Relaxed structures from a DFT study of Zr on Ru's site at the coherent twin boundary on (10-11) in Ru (P63/mmc)

They can include metastable forms and reference structures, such as a clean host or a free molecule. Learned potentials proposed many of the starting structures, and made any amorphous part.

A guest at one site (Ru251Zr), relaxed in r2SCAN:
252
Lattice="0 -9.7272 0 9.465 4.8636 0 0 0 37.0777" pbc="T T T"
Ru 0 -4.649 0.792
Ru 2.704 -4.649 0.792
Ru 5.409 -4.648 0.794
Ru 8.113 -4.646 0.794
Ru 1.352 0.217 0.793
Ru 4.056 0.217 0.794
Ru 6.76 0.216 0.794
Ru 0.001 -7.267 1.135
Ru 2.704 -7.267 1.135
Ru 1.352 -2.405 1.133
Ru 4.056 -2.403 1.136
Ru 6.762 -2.402 1.131
Ru 5.407 2.462 1.131
Ru 8.113 2.46 1.136
Ru 1.352 -5.771 2.843
Ru 4.058 -5.771 2.836
Ru 6.758 -5.773 2.842
Ru 0 -0.909 2.834
Ru 2.704 -0.909 2.834
Ru 5.411 -0.91 2.842
Ru 8.112 -0.907 2.836
Ru 1.352 -8.395 3.187
Ru 2.707 -3.528 3.182
Ru 5.407 -3.53 3.188
Ru 8.109 -3.53 3.185
Ru 4.06 1.333 3.185
Ru 6.762 1.334 3.188
Ru 9.462 1.335 3.182
Ru 2.709 -6.913 4.901
Ru 5.41 -6.907 4.908
Ru 1.352 -2.043 4.91
Ru 4.057 -2.041 4.903
Ru 6.759 -2.043 4.908
Ru 9.46 -2.05 4.901
Ru 8.112 2.823 4.903
Ru 1.352 -4.657 5.243
Ru 4.053 -4.654 5.225
Ru 6.767 -4.657 5.23
Ru 9.449 -4.676 5.217
Ru 2.72 0.187 5.217
Ru 5.402 0.206 5.23
Ru 8.116 0.21 5.225
Ru 1.352 -8.057 6.871
Ru 2.706 -3.158 6.935
Ru 5.41 -3.168 6.93
Ru 8.122 -3.165 6.937
Ru 4.047 1.699 6.937
Ru 6.759 1.695 6.93
Ru 9.463 1.706 6.935
Ru 2.76 -5.717 7.27
Ru 5.416 -5.748 7.321
Ru 1.352 -0.878 7.341
Ru 4.059 -0.885 7.308
Ru 6.753 -0.885 7.321
Ru 9.409 -0.854 7.27
Ru 8.11 3.978 7.308
Zr 1.352 -6.951 9.217
Ru 4.105 -6.943 9.217
Ru 9.434 -4.378 9.217
Ru 4.045 -4.34 9.217
Ru 6.755 -4.329 9.217
Ru 1.352 -4.244 9.217
Ru 2.725 -2.086 9.217
Ru 5.392 -2.085 9.217
Ru 8.065 -2.079 9.217
Ru 2.736 0.486 9.217
Ru 5.415 0.535 9.217
Ru 8.125 0.523 9.217
Ru 6.777 2.778 9.217
Ru 9.445 2.777 9.217
Ru 5.416 -5.748 11.113
Ru 1.352 -0.878 11.092
Ru 4.059 -0.885 11.126
Ru 6.753 -0.885 11.113
Ru 8.11 3.978 11.126
Ru 2.76 -5.717 11.163
Ru 9.409 -0.854 11.163
Ru 2.706 -3.158 11.499
Ru 5.41 -3.168 11.503
Ru 8.122 -3.165 11.496
Ru 4.047 1.699 11.496
Ru 6.759 1.695 11.503
Ru 9.463 1.706 11.499
Ru 1.352 -8.057 11.562
Ru 1.352 -4.657 13.19
Ru 4.053 -4.654 13.209
Ru 6.767 -4.657 13.203
Ru 9.449 -4.676 13.216
Ru 2.72 0.187 13.216
Ru 5.402 0.206 13.203
Ru 8.116 0.21 13.209
Ru 2.709 -6.913 13.533
Ru 5.41 -6.907 13.525
Ru 1.352 -2.043 13.523
Ru 4.057 -2.041 13.53
Ru 6.759 -2.043 13.525
Ru 9.46 -2.05 13.533
Ru 8.112 2.823 13.53
Ru 1.352 -8.395 15.246
Ru 5.407 -3.53 15.245
Ru 8.109 -3.53 15.249
Ru 4.06 1.333 15.249
Ru 6.762 1.334 15.245
Ru 2.707 -3.528 15.251
Ru 9.462 1.335 15.251
Ru 1.352 -5.771 15.591
Ru 4.058 -5.771 15.597
Ru 6.758 -5.773 15.591
Ru 0 -0.909 15.599
Ru 2.704 -0.909 15.599
Ru 5.411 -0.91 15.591
Ru 8.112 -0.907 15.597
Ru 0.001 -7.267 17.299
Ru 2.704 -7.267 17.299
Ru 1.352 -2.405 17.301
Ru 4.056 -2.403 17.298
Ru 6.762 -2.402 17.302
Ru 5.407 2.462 17.302
Ru 8.113 2.46 17.298
Ru 0 -4.649 17.641
Ru 2.704 -4.649 17.641
Ru 5.409 -4.648 17.64
Ru 8.113 -4.646 17.64
Ru 1.352 0.217 17.64
Ru 4.056 0.217 17.64
Ru 6.76 0.216 17.64
Ru 1.352 -6.138 19.352
Ru 4.058 -6.138 19.351
Ru 6.761 -6.137 19.353
Ru 0 -1.275 19.352
Ru 2.704 -1.275 19.352
Ru 5.408 -1.274 19.353
Ru 8.111 -1.275 19.351
Ru 0 -8.383 19.693
Ru 1.352 -3.519 19.693
Ru 4.057 -3.519 19.692
Ru 6.76 -3.518 19.694
Ru 2.705 1.344 19.693
Ru 5.409 1.346 19.694
Ru 8.113 1.345 19.692
Ru 0.001 -5.013 21.398
Ru 2.704 -5.013 21.398
Ru 5.408 -5.013 21.399
Ru 8.113 -5.014 21.398
Ru 4.057 -0.15 21.398
Ru 1.352 -0.15 21.398
Ru 6.761 -0.15 21.399
Ru 1.352 -7.255 21.744
Ru 4.056 -7.256 21.744
Ru 0 -2.392 21.745
Ru 2.704 -2.392 21.745
Ru 5.408 -2.392 21.745
Ru 8.113 -2.392 21.744
Ru 6.761 2.472 21.745
Ru 0 -8.741 23.463
Ru 1.352 -3.878 23.463
Ru 4.057 -3.878 23.463
Ru 6.761 -3.878 23.463
Ru 2.704 0.986 23.463
Ru 5.409 0.986 23.463
Ru 8.113 0.986 23.463
Ru 0 -6.124 23.784
Ru 2.705 -6.124 23.784
Ru 5.409 -6.124 23.784
Ru 1.352 -1.261 23.784
Ru 4.056 -1.261 23.783
Ru 6.761 -1.261 23.784
Ru 8.113 3.603 23.783
Ru 1.352 -7.614 25.481
Ru 4.056 -7.614 25.481
Ru 0 -2.75 25.481
Ru 2.704 -2.75 25.481
Ru 5.408 -2.751 25.481
Ru 8.113 -2.751 25.481
Ru 6.761 2.113 25.481
Ru 1.352 -5.036 25.871
Ru 4.056 -5.036 25.871
Ru 6.761 -5.036 25.871
Ru 0 -0.173 25.871
Ru 2.704 -0.173 25.871
Ru 5.408 -0.173 25.871
Ru 8.113 -0.173 25.871
Ru 1.352 -8.706 27.756
Ru 0 -6.466 27.756
Ru 2.704 -6.466 27.756
Ru 5.409 -6.466 27.756
Ru 0 -3.843 27.756
Ru 2.705 -3.843 27.756
Ru 5.408 -3.843 27.756
Ru 8.113 -3.842 27.756
Ru 1.352 -1.603 27.756
Ru 4.057 -1.602 27.756
Ru 6.761 -1.602 27.756
Ru 4.056 1.021 27.756
Ru 6.761 1.021 27.756
Ru 8.113 3.261 27.756
Ru 1.352 -5.036 29.64
Ru 4.056 -5.036 29.64
Ru 6.761 -5.036 29.64
Ru 0 -0.173 29.64
Ru 2.704 -0.173 29.64
Ru 5.408 -0.173 29.64
Ru 8.113 -0.173 29.64
Ru 1.352 -7.614 30.03
Ru 4.056 -7.614 30.03
Ru 0 -2.75 30.03
Ru 2.704 -2.75 30.03
Ru 5.408 -2.751 30.03
Ru 8.113 -2.751 30.03
Ru 6.761 2.113 30.03
Ru 0 -6.124 31.727
Ru 2.705 -6.124 31.727
Ru 5.409 -6.124 31.727
Ru 1.352 -1.261 31.727
Ru 4.056 -1.261 31.728
Ru 6.761 -1.261 31.727
Ru 8.113 3.603 31.728
Ru 0 -8.741 32.048
Ru 1.352 -3.878 32.048
Ru 4.057 -3.878 32.048
Ru 6.761 -3.878 32.048
Ru 2.704 0.986 32.048
Ru 5.409 0.986 32.048
Ru 8.113 0.986 32.048
Ru 1.352 -7.255 33.767
Ru 4.056 -7.256 33.767
Ru 0 -2.392 33.767
Ru 2.704 -2.392 33.767
Ru 5.408 -2.392 33.767
Ru 8.113 -2.392 33.767
Ru 6.761 2.472 33.767
Ru 0.001 -5.013 34.113
Ru 2.704 -5.013 34.113
Ru 5.408 -5.013 34.113
Ru 8.113 -5.014 34.114
Ru 4.057 -0.15 34.114
Ru 1.352 -0.15 34.113
Ru 6.761 -0.15 34.113
Ru 0 -8.383 35.818
Ru 1.352 -3.519 35.818
Ru 4.057 -3.519 35.819
Ru 6.76 -3.518 35.817
Ru 2.705 1.344 35.818
Ru 5.409 1.346 35.817
Ru 8.113 1.345 35.819
Ru 1.352 -6.138 36.159
Ru 4.058 -6.138 36.161
Ru 6.761 -6.137 36.158
Ru 0 -1.275 36.159
Ru 2.704 -1.275 36.159
Ru 5.408 -1.274 36.158
Ru 8.111 -1.275 36.161

A guest at one site (Ru251Zr), relaxed in r2SCAN:
252
Lattice="0 -9.7272 0 9.465 4.8636 0 0 0 37.0777" pbc="T T T"
Ru -0.001 -4.648 0.793
Ru 2.704 -4.648 0.792
Ru 5.409 -4.648 0.793
Ru 8.114 -4.647 0.79
Ru 1.352 0.217 0.793
Ru 4.056 0.217 0.793
Ru 6.76 0.216 0.79
Ru 0 -7.267 1.134
Ru 2.704 -7.265 1.135
Ru 1.353 -2.404 1.134
Ru 4.056 -2.404 1.134
Ru 6.762 -2.404 1.133
Ru 5.408 2.46 1.134
Ru 8.111 2.46 1.133
Ru 1.352 -5.773 2.836
Ru 4.057 -5.773 2.836
Ru 6.76 -5.776 2.843
Ru 2.704 -0.904 2.843
Ru 5.41 -0.909 2.837
Ru 8.114 -0.912 2.843
Ru 9.463 3.954 2.837
Ru 1.351 -8.395 3.186
Ru 2.704 -3.529 3.187
Ru 5.41 -3.533 3.183
Ru 8.109 -3.53 3.183
Ru 4.058 1.332 3.186
Ru 6.765 1.333 3.183
Ru 9.464 1.33 3.183
Ru 2.704 -6.901 4.912
Ru 5.418 -6.904 4.903
Ru 1.352 -2.051 4.889
Ru 4.057 -2.051 4.889
Ru 6.757 -2.046 4.902
Ru 9.455 -2.041 4.903
Ru 8.117 2.818 4.902
Ru 0 -9.522 5.223
Ru 1.348 -4.661 5.226
Ru 4.061 -4.661 5.226
Ru 6.768 -4.657 5.23
Ru 2.704 0.205 5.238
Ru 5.408 0.205 5.223
Ru 8.105 0.207 5.23
Ru 1.342 -8.014 6.906
Ru 2.704 -3.16 6.919
Ru 5.412 -3.179 6.939
Ru 8.12 -3.168 6.942
Ru 4.067 1.713 6.906
Ru 6.754 1.695 6.942
Ru 9.461 1.684 6.939
Ru 2.704 -5.76 7.333
Ru 5.413 -5.74 7.314
Ru 1.325 -0.927 7.266
Ru 4.084 -0.927 7.266
Ru 6.761 -0.888 7.319
Ru 9.461 -0.876 7.314
Ru 8.112 3.976 7.319
Ru 1.332 -6.901 9.217
Ru 4.077 -6.901 9.217
Ru 1.323 -4.311 9.217
Ru 4.086 -4.311 9.217
Ru 6.743 -4.3 9.217
Ru 9.398 -4.31 9.217
Ru 0.017 -2.052 9.217
Ru 2.704 -2.144 9.217
Ru 5.392 -2.052 9.217
Ru 8.104 -2.058 9.217
Zr 2.704 0.535 9.217
Ru 5.476 0.554 9.217
Ru 8.13 0.564 9.217
Ru 6.77 2.805 9.217
Ru 2.704 -5.76 11.1
Ru 5.413 -5.74 11.119
Ru 6.761 -0.888 11.114
Ru 9.461 -0.876 11.119
Ru 8.112 3.976 11.114
Ru 1.325 -0.927 11.168
Ru 4.084 -0.927 11.168
Ru 1.342 -8.014 11.527
Ru 2.704 -3.16 11.515
Ru 5.412 -3.179 11.494
Ru 8.12 -3.168 11.492
Ru 4.067 1.713 11.527
Ru 6.754 1.695 11.492
Ru 9.461 1.684 11.494
Ru 0 -9.522 13.211
Ru 1.348 -4.661 13.208
Ru 4.061 -4.661 13.208
Ru 6.768 -4.657 13.203
Ru 2.704 0.205 13.195
Ru 5.408 0.205 13.211
Ru 8.105 0.207 13.203
Ru 2.704 -6.901 13.522
Ru 5.418 -6.904 13.53
Ru 1.352 -2.051 13.544
Ru 4.057 -2.051 13.544
Ru 6.757 -2.046 13.531
Ru 9.455 -2.041 13.53
Ru 8.117 2.818 13.531
Ru 1.351 -8.395 15.248
Ru 2.704 -3.529 15.247
Ru 5.41 -3.533 15.25
Ru 4.058 1.332 15.248
Ru 9.464 1.33 15.25
Ru 8.109 -3.53 15.25
Ru 6.765 1.333 15.25
Ru 1.352 -5.773 15.598
Ru 4.057 -5.773 15.598
Ru 6.76 -5.776 15.59
Ru 2.704 -0.904 15.59
Ru 5.41 -0.909 15.596
Ru 8.114 -0.912 15.59
Ru 9.463 3.954 15.596
Ru 0 -7.267 17.299
Ru 2.704 -7.265 17.299
Ru 1.353 -2.404 17.3
Ru 4.056 -2.404 17.3
Ru 6.762 -2.404 17.3
Ru 5.408 2.46 17.299
Ru 8.111 2.46 17.3
Ru -0.001 -4.648 17.641
Ru 2.704 -4.648 17.641
Ru 5.409 -4.648 17.641
Ru 8.114 -4.647 17.643
Ru 1.352 0.217 17.64
Ru 4.056 0.217 17.64
Ru 6.76 0.216 17.643
Ru 1.352 -6.139 19.353
Ru 4.057 -6.139 19.353
Ru 6.761 -6.137 19.353
Ru 0.001 -1.275 19.352
Ru 2.704 -1.273 19.351
Ru 5.408 -1.275 19.352
Ru 8.112 -1.274 19.353
Ru -0.001 -8.383 19.692
Ru 1.352 -3.519 19.693
Ru 4.056 -3.519 19.693
Ru 6.76 -3.519 19.694
Ru 2.704 1.344 19.694
Ru 5.409 1.344 19.692
Ru 8.114 1.344 19.694
Ru 0 -5.015 21.398
Ru 2.704 -5.013 21.398
Ru 5.408 -5.015 21.398
Ru 8.113 -5.014 21.398
Ru 1.352 -0.15 21.398
Ru 4.057 -0.15 21.398
Ru 6.761 -0.15 21.398
Ru 1.353 -7.256 21.745
Ru 4.056 -7.256 21.745
Ru 0 -2.393 21.744
Ru 2.704 -2.392 21.744
Ru 5.409 -2.393 21.744
Ru 8.113 -2.392 21.745
Ru 6.76 2.471 21.745
Ru 0 -8.742 23.463
Ru 1.352 -3.878 23.463
Ru 4.057 -3.878 23.463
Ru 6.761 -3.878 23.463
Ru 2.704 0.985 23.463
Ru 5.408 0.985 23.463
Ru 8.112 0.985 23.463
Ru 0 -6.125 23.784
Ru 2.704 -6.125 23.784
Ru 5.409 -6.125 23.784
Ru 1.352 -1.261 23.784
Ru 4.056 -1.261 23.784
Ru 6.761 -1.261 23.784
Ru 8.113 3.602 23.784
Ru 1.352 -7.614 25.482
Ru 4.057 -7.614 25.482
Ru 0 -2.751 25.481
Ru 2.704 -2.751 25.481
Ru 5.408 -2.751 25.481
Ru 8.113 -2.751 25.481
Ru 6.761 2.113 25.481
Ru 1.352 -5.036 25.871
Ru 4.056 -5.036 25.871
Ru 6.761 -5.037 25.871
Ru 0 -0.173 25.871
Ru 2.704 -0.173 25.871
Ru 5.409 -0.173 25.871
Ru 8.113 -0.173 25.871
Ru 1.352 -8.706 27.756
Ru 0 -6.466 27.756
Ru 2.704 -6.466 27.756
Ru 5.408 -6.466 27.756
Ru 0 -3.843 27.756
Ru 2.704 -3.843 27.756
Ru 5.408 -3.843 27.756
Ru 8.113 -3.843 27.756
Ru 1.352 -1.603 27.756
Ru 4.056 -1.603 27.756
Ru 6.761 -1.603 27.756
Ru 4.057 1.021 27.756
Ru 6.761 1.021 27.756
Ru 8.112 3.261 27.756
Ru 1.352 -5.036 29.64
Ru 4.056 -5.036 29.64
Ru 6.761 -5.037 29.64
Ru 0 -0.173 29.64
Ru 2.704 -0.173 29.64
Ru 5.409 -0.173 29.64
Ru 8.113 -0.173 29.64
Ru 1.352 -7.614 30.03
Ru 4.057 -7.614 30.03
Ru 0 -2.751 30.03
Ru 2.704 -2.751 30.03
Ru 5.408 -2.751 30.03
Ru 8.113 -2.751 30.03
Ru 6.761 2.113 30.03
Ru 0 -6.125 31.727
Ru 2.704 -6.125 31.727
Ru 5.409 -6.125 31.727
Ru 1.352 -1.261 31.727
Ru 4.056 -1.261 31.727
Ru 6.761 -1.261 31.727
Ru 8.113 3.602 31.727
Ru 0 -8.742 32.048
Ru 1.352 -3.878 32.048
Ru 4.057 -3.878 32.048
Ru 6.761 -3.878 32.048
Ru 2.704 0.985 32.048
Ru 5.408 0.985 32.048
Ru 8.112 0.985 32.048
Ru 1.353 -7.256 33.766
Ru 4.056 -7.256 33.766
Ru 0 -2.393 33.767
Ru 2.704 -2.392 33.767
Ru 5.409 -2.393 33.767
Ru 8.113 -2.392 33.766
Ru 6.76 2.471 33.766
Ru 0 -5.015 34.113
Ru 2.704 -5.013 34.113
Ru 5.408 -5.015 34.113
Ru 8.113 -5.014 34.113
Ru 1.352 -0.15 34.113
Ru 4.057 -0.15 34.113
Ru 6.761 -0.15 34.113
Ru -0.001 -8.383 35.819
Ru 1.352 -3.519 35.818
Ru 4.056 -3.519 35.818
Ru 6.76 -3.519 35.817
Ru 2.704 1.344 35.818
Ru 5.409 1.344 35.819
Ru 8.114 1.344 35.817
Ru 1.352 -6.139 36.158
Ru 4.057 -6.139 36.158
Ru 6.761 -6.137 36.158
Ru 0.001 -1.275 36.159
Ru 2.704 -1.273 36.16
Ru 5.408 -1.275 36.159
Ru 8.112 -1.274 36.158

A guest at one site (Ru251Zr), relaxed in r2SCAN:
252
Lattice="0 -9.7272 0 9.465 4.8636 0 0 0 37.0777" pbc="T T T"
Ru 2.704 -4.647 0.794
Ru 5.41 -4.644 0.787
Ru 8.111 -4.649 0.793
Ru 1.352 0.216 0.787
Ru 4.056 0.216 0.787
Ru 6.763 0.215 0.793
Ru 9.464 0.219 0.787
Ru 2.704 -7.265 1.132
Ru 1.35 -2.401 1.128
Ru 4.059 -2.401 1.128
Ru 6.759 -2.402 1.135
Ru 9.461 -2.402 1.13
Ru 5.413 2.462 1.13
Ru 8.114 2.462 1.135
Ru 1.348 -5.778 2.831
Ru 4.06 -5.778 2.831
Ru 6.762 -5.768 2.842
Ru 2.704 -0.904 2.841
Ru 5.41 -0.9 2.836
Ru 8.111 -0.905 2.842
Ru 9.463 3.963 2.836
Ru 1.341 -8.403 3.18
Ru 0 -3.523 3.175
Ru 2.704 -3.522 3.192
Ru 5.408 -3.523 3.175
Ru 8.117 -3.524 3.187
Ru 4.068 1.324 3.18
Ru 6.756 1.339 3.187
Ru 0.008 -6.909 4.921
Ru 2.704 -6.93 4.866
Ru 5.401 -6.909 4.921
Ru 1.345 -2.03 4.908
Ru 4.063 -2.03 4.908
Ru 6.76 -2.046 4.911
Ru 8.114 2.818 4.911
Ru 6.755 -4.661 5.232
Ru 9.459 -4.662 5.217
Ru 1.317 -4.641 5.189
Ru 4.092 -4.641 5.189
Ru 2.704 0.224 5.249
Ru 5.415 0.201 5.217
Ru 8.118 0.202 5.232
Ru 1.321 -8.068 6.943
Ru 0.012 -3.18 6.942
Ru 5.396 -3.18 6.942
Ru 8.101 -3.174 6.936
Ru 2.704 -3.059 6.913
Ru 4.088 1.659 6.943
Ru 6.773 1.69 6.936
Ru 5.472 -5.751 7.318
Zr 2.704 -5.672 7.311
Ru 1.331 -0.878 7.339
Ru 4.078 -0.878 7.339
Ru 6.751 -0.886 7.332
Ru 9.402 -0.888 7.318
Ru 8.123 3.978 7.332
Ru 0.001 -9.191 9.221
Ru 1.338 -6.96 9.247
Ru 4.071 -6.96 9.247
Ru 6.758 -4.318 9.229
Ru 2.704 -2.067 9.225
Ru 5.418 -2.071 9.223
Ru 8.109 -2.085 9.223
Ru 5.408 0.536 9.221
Ru 8.115 0.545 9.229
Ru 2.704 0.565 9.228
Ru 6.764 2.779 9.223
Ru 9.456 2.793 9.223
Ru 1.333 -4.283 9.323
Ru 4.075 -4.283 9.323
Ru 5.415 -5.751 11.123
Ru 2.704 -5.749 11.103
Ru 1.353 -0.891 11.115
Ru 4.056 -0.891 11.115
Ru 6.763 -0.891 11.121
Ru 9.458 -0.887 11.123
Ru 8.111 3.972 11.121
Ru 1.353 -8.045 11.519
Ru 2.704 -3.169 11.496
Ru 5.414 -3.17 11.505
Ru 8.115 -3.174 11.509
Ru 4.055 1.682 11.519
Ru 6.758 1.69 11.509
Ru 9.459 1.693 11.505
Ru 1.352 -4.663 13.206
Ru 4.056 -4.663 13.206
Ru 6.761 -4.664 13.207
Ru 9.461 -4.664 13.208
Ru 2.704 0.206 13.201
Ru 5.413 0.2 13.208
Ru 8.113 0.2 13.207
Ru 0 -6.911 13.529
Ru 2.704 -6.908 13.524
Ru 5.409 -6.911 13.529
Ru 1.351 -2.042 13.531
Ru 4.058 -2.042 13.531
Ru 6.761 -2.047 13.527
Ru 8.112 2.817 13.527
Ru 1.352 -8.395 15.246
Ru 0.001 -3.532 15.246
Ru 2.704 -3.53 15.244
Ru 5.408 -3.532 15.246
Ru 8.112 -3.533 15.247
Ru 4.057 1.332 15.246
Ru 6.761 1.331 15.247
Ru 1.353 -5.775 15.593
Ru 4.056 -5.775 15.593
Ru 6.76 -5.773 15.594
Ru 0 -0.91 15.591
Ru 2.704 -0.909 15.589
Ru 5.408 -0.91 15.591
Ru 8.114 -0.91 15.594
Ru 0 -7.269 17.298
Ru 2.704 -7.268 17.297
Ru 1.352 -2.406 17.297
Ru 4.057 -2.406 17.297
Ru 6.761 -2.405 17.297
Ru 5.408 2.459 17.298
Ru 8.113 2.459 17.297
Ru -0.001 -4.65 17.638
Ru 2.704 -4.649 17.638
Ru 5.409 -4.65 17.638
Ru 8.113 -4.65 17.639
Ru 1.352 0.214 17.639
Ru 4.056 0.214 17.639
Ru 6.76 0.214 17.639
Ru 1.352 -6.14 19.35
Ru 4.057 -6.14 19.35
Ru 2.704 -1.276 19.35
Ru 6.761 -6.14 19.35
Ru 0.001 -1.276 19.35
Ru 5.408 -1.276 19.35
Ru 8.113 -1.276 19.35
Ru 0 -8.384 19.69
Ru 1.353 -3.52 19.691
Ru 4.056 -3.52 19.691
Ru 6.76 -3.52 19.691
Ru 2.704 1.343 19.69
Ru 5.408 1.343 19.69
Ru 8.113 1.343 19.691
Ru 0 -5.015 21.396
Ru 2.704 -5.015 21.396
Ru 5.408 -5.015 21.396
Ru 8.113 -5.015 21.396
Ru 1.352 -0.152 21.396
Ru 4.057 -0.152 21.396
Ru 6.761 -0.151 21.396
Ru 1.352 -7.257 21.742
Ru 4.056 -7.257 21.742
Ru 0 -2.394 21.742
Ru 2.704 -2.394 21.742
Ru 5.409 -2.394 21.742
Ru 8.113 -2.394 21.743
Ru 6.76 2.47 21.743
Ru 0 -8.743 23.461
Ru 1.352 -3.879 23.461
Ru 4.056 -3.879 23.461
Ru 6.761 -3.879 23.461
Ru 2.704 0.985 23.461
Ru 5.408 0.984 23.461
Ru 8.113 0.984 23.461
Ru 0 -6.126 23.781
Ru 2.704 -6.126 23.781
Ru 5.409 -6.126 23.781
Ru 1.352 -1.262 23.782
Ru 4.056 -1.262 23.782
Ru 6.76 -1.262 23.781
Ru 8.113 3.602 23.781
Ru 1.352 -7.615 25.478
Ru 4.056 -7.615 25.478
Ru 0 -2.752 25.478
Ru 2.704 -2.752 25.479
Ru 5.408 -2.752 25.478
Ru 8.113 -2.752 25.479
Ru 6.761 2.112 25.479
Ru 1.352 -5.037 25.869
Ru 4.056 -5.037 25.869
Ru 6.76 -5.038 25.869
Ru 0 -0.174 25.869
Ru 2.704 -0.174 25.868
Ru 5.409 -0.174 25.869
Ru 8.113 -0.174 25.869
Ru 1.352 -8.707 27.753
Ru 0 -6.467 27.753
Ru 2.704 -6.467 27.754
Ru 5.408 -6.467 27.753
Ru 0 -3.843 27.753
Ru 2.704 -3.843 27.753
Ru 5.408 -3.843 27.753
Ru 8.113 -3.843 27.753
Ru 1.352 -1.603 27.753
Ru 4.056 -1.603 27.753
Ru 6.761 -1.603 27.753
Ru 4.057 1.02 27.753
Ru 6.761 1.02 27.753
Ru 8.113 3.26 27.753
Ru 1.352 -5.037 29.638
Ru 4.056 -5.037 29.638
Ru 6.761 -5.037 29.638
Ru 0 -0.173 29.638
Ru 2.704 -0.173 29.637
Ru 5.409 -0.173 29.638
Ru 8.113 -0.173 29.638
Ru 1.352 -7.615 30.027
Ru 4.056 -7.615 30.027
Ru 0 -2.751 30.027
Ru 2.704 -2.751 30.028
Ru 5.409 -2.751 30.027
Ru 8.113 -2.751 30.027
Ru 6.76 2.112 30.027
Ru 0 -6.125 31.725
Ru 2.704 -6.124 31.724
Ru 5.408 -6.125 31.725
Ru 1.352 -1.261 31.725
Ru 4.057 -1.261 31.725
Ru 6.761 -1.261 31.724
Ru 8.113 3.603 31.724
Ru 0 -8.742 32.046
Ru 1.353 -3.878 32.045
Ru 4.056 -3.878 32.045
Ru 6.761 -3.878 32.045
Ru 2.704 0.986 32.045
Ru 5.409 0.985 32.046
Ru 8.113 0.985 32.045
Ru 1.352 -7.256 33.764
Ru 4.057 -7.256 33.764
Ru 0 -2.392 33.765
Ru 2.704 -2.392 33.763
Ru 5.409 -2.392 33.765
Ru 8.113 -2.392 33.763
Ru 6.761 2.472 33.763
Ru 2.704 -5.013 34.11
Ru 5.41 -5.014 34.111
Ru 8.113 -5.013 34.109
Ru 1.352 -0.151 34.111
Ru 4.057 -0.151 34.111
Ru 9.464 -0.15 34.111
Ru 6.761 -0.15 34.109
Ru 0 -8.381 35.816
Ru 1.353 -3.519 35.815
Ru 4.056 -3.519 35.815
Ru 6.762 -3.518 35.816
Ru 2.704 1.346 35.815
Ru 5.409 1.346 35.816
Ru 8.112 1.345 35.816
Ru 1.352 -6.138 36.158
Ru 4.056 -6.138 36.158
Ru 6.759 -6.136 36.154
Ru 0 -1.275 36.158
Ru 2.704 -1.275 36.155
Ru 5.408 -1.275 36.158
Ru 8.114 -1.273 36.154
